Relaxed structures: Fm-3m PbSe(100) on F-43m CdS(110)

4 cells of PbSe(100) on 3 of CdS(110), with [001] along [001]; the film is strained by +1.2% and −4.6% in the plane and +0.7% along its normal. The learned potential PET-MAD placed the film on the substrate, for up to three pairs of terminations. DFT then relaxed up to 6 Å on each side of the interface, with the rest of the substrate held and the rest of the film rigid, and the same atoms of each slab alone.

The strained slab of Fm-3m PbSe(100) alone (32 Pb and 32 Se atoms), relaxed in r2SCAN+rVV10:
64
Lattice="0 5.862 0 -12.4352 0 0 0 0 34.56" pbc="T T F"
Pb -9.503 2.583 6.538
Se -6.231 2.582 6.524
Pb -3.287 2.575 6.538
Se -0.016 2.583 6.523
Se -9.338 5.516 6.521
Pb -6.392 5.511 6.537
Se -3.124 5.508 6.521
Pb -0.174 5.511 6.535
Se -9.378 2.576 9.447
Pb -6.28 2.576 9.445
Se -3.159 2.579 9.447
Pb -0.063 2.579 9.445
Pb -9.389 5.508 9.445
Se -6.27 5.505 9.448
Pb -3.172 5.512 9.447
Se -0.052 5.509 9.446
Pb -9.41 2.582 12.64
Se -6.301 2.582 12.64
Pb -3.192 2.582 12.64
Se -0.083 2.582 12.64
Se -9.41 5.512 12.64
Pb -6.301 5.512 12.64
Se -3.192 5.512 12.64
Pb -0.083 5.512 12.64
Se -9.41 2.582 15.733
Pb -6.301 2.582 15.733
Se -3.192 2.582 15.733
Pb -0.083 2.582 15.733
Pb -9.41 5.512 15.733
Se -6.301 5.512 15.733
Pb -3.192 5.512 15.733
Se -0.083 5.512 15.733
Pb -9.41 2.582 18.827
Se -6.301 2.582 18.827
Pb -3.192 2.582 18.827
Se -0.083 2.582 18.827
Se -9.41 5.512 18.827
Pb -6.301 5.512 18.827
Se -3.192 5.512 18.827
Pb -0.083 5.512 18.827
Se -9.41 2.582 21.921
Pb -6.301 2.582 21.921
Se -3.192 2.582 21.921
Pb -0.083 2.582 21.921
Pb -9.41 5.512 21.921
Se -6.301 5.512 21.921
Pb -3.192 5.512 21.921
Se -0.083 5.512 21.921
Pb -9.404 2.581 25.124
Se -6.294 2.579 25.11
Pb -3.186 2.581 25.124
Se -0.076 2.579 25.11
Se -9.403 5.51 25.11
Pb -6.295 5.512 25.124
Se -3.185 5.51 25.11
Pb -0.078 5.512 25.124
Se -9.395 2.575 28.039
Pb -6.311 2.575 28.022
Se -3.177 2.575 28.039
Pb -0.093 2.575 28.022
Pb -9.419 5.506 28.022
Se -6.286 5.506 28.039
Pb -3.202 5.506 28.022
Se -0.068 5.506 28.039
